Relaxed crystal structures

Y2O2Se (P-3m1), relaxed in HSE06:
{"group": "P-3m1", "cell": {"a": 3.822, "c": 6.796}, "sites": [["Y", "2d", "1/3", "2/3", 0.2917], ["O", "2d", "1/3", "2/3", 0.6254], ["Se", "1a", 0, 0, 0]]}

Y9Ga5S21 (R3), relaxed in HSE06:
{"group": "R3", "cell": {"a": 16.716, "c": 18.317}, "sites": [["Y", "9b", 0.0207, 0.8231, 0], ["Y", "9b", 0.0248, 0.8221, 0.32], ["Y", "9b", 0.0293, 0.8266, 0.6596], ["Y", "9b", 0.1551, 0.4642, 0.4857], ["Y", "9b", 0.159, 0.4657, 0.1654], ["Y", "9b", 0.1577, 0.4665, 0.8286], ["Ga", "3a", 0, 0, 0.2127], ["Ga", "3a", 0, 0, 0.408], ["Ga", "3a", 0, 0, 0.7112], ["Ga", "3a", 0, 0, 0.9068], ["Ga", "9b", 0.0019, 0.3384, 0.6848], ["Ga", "9b", 0.0041, 0.6679, 0.5181], ["S", "9b", 0.0008, 0.3329, 0.8956], ["S", "9b", 0.0022, 0.6679, 0.3955], ["S", "9b", 0.0106, 0.882, 0.4592], ["S", "9b", 0.0106, 0.4614, 0.4034], ["S", "9b", 0.0112, 0.8895, 0.7948], ["S", "9b", 0.0132, 0.8825, 0.143], ["S", "9b", 0.0194, 0.4671, 0.7405], ["S", "9b", 0.0246, 0.4632, 0.071], ["S", "9b", 0.1216, 0.0115, 0.2965], ["S", "9b", 0.1266, 0.7828, 0.9068], ["S", "9b", 0.1273, 0.0083, 0.9585], ["S", "9b", 0.1304, 0.7734, 0.2379], ["S", "9b", 0.1319, 0.0151, 0.6415], ["S", "9b", 0.134, 0.7812, 0.5704]]}

Y9Sc2Ga3S21 (R3), relaxed in HSE06:
{"group": "R3", "cell": {"a": 16.848, "c": 18.3}, "sites": [["Y", "9b", 0.0252, 0.8276, 0], ["Y", "9b", 0.0262, 0.8196, 0.3252], ["Y", "9b", 0.0312, 0.8246, 0.6591], ["Y", "9b", 0.1539, 0.4597, 0.4911], ["Y", "9b", 0.1621, 0.4672, 0.1655], ["Y", "9b", 0.1556, 0.4621, 0.8278], ["Sc", "3a", 0, 0, 0.2111], ["Sc", "3a", 0, 0, 0.3932], ["Sc", "3a", 0, 0, 0.7098], ["Sc", "3a", 0, 0, 0.8924], ["Ga", "9b", -0.0001, 0.3358, 0.6868], ["Ga", "9b", 0.0028, 0.6661, 0.52], ["S", "9b", -0.0003, 0.3347, 0.8974], ["S", "9b", 0.0004, 0.6647, 0.3973], ["S", "9b", 0.0124, 0.8816, 0.4628], ["S", "9b", 0.0159, 0.4619, 0.4059], ["S", "9b", 0.012, 0.8864, 0.7987], ["S", "9b", 0.0125, 0.8802, 0.1413], ["S", "9b", 0.0189, 0.4648, 0.742], ["S", "9b", 0.0244, 0.4643, 0.0738], ["S", "9b", 0.1255, 0.0116, 0.3], ["S", "9b", 0.1286, 0.7815, 0.9089], ["S", "9b", 0.13, 0.0112, 0.9625], ["S", "9b", 0.1292, 0.7732, 0.2399], ["S", "9b", 0.1331, 0.0143, 0.6398], ["S", "9b", 0.133, 0.7774, 0.5729]]}

YInS3 (P21/m), relaxed in HSE06:
{"group": "P2_1/m", "cell": {"a": 6.752, "b": 4.048, "c": 10.586, "beta": 101.8}, "sites": [["Y", "2e", 0.0107, 0.25, 0.3323], ["In", "2e", 0.4675, 0.25, 0.7983], ["S", "2e", 0.2091, 0.25, 0.5831], ["S", "2e", 0.6789, 0.25, 0.1211], ["S", "2e", 0.8105, 0.25, 0.7687]]}

YInS3 (Pnma), relaxed in HSE06:
{"group": "Pnma", "cell": {"a": 7.036, "b": 9.673, "c": 6.469}, "sites": [["Y", "4c", 0.1027, 0.25, 0.956], ["In", "4b", 0, 0, 0.5], ["S", "4c", 0.4446, 0.25, 0.1545], ["S", "8d", 0.3201, 0.0743, 0.6801]]}

Y4CuI5 (C2/m), relaxed in HSE06:
{"group": "C2/m", "cell": {"a": 19.152, "b": 4.094, "c": 8.879, "beta": 102.64}, "sites": [["Y", "4i", 0.143, 0, 0.0746], ["Y", "4i", 0.4997, 0, 0.7896], ["Cu", "2a", 0, 0, 0], ["I", "2c", 0, 0, 0.5], ["I", "4i", 0.3231, 0, 0.1699], ["I", "4i", 0.3323, 0, 0.6564]]}
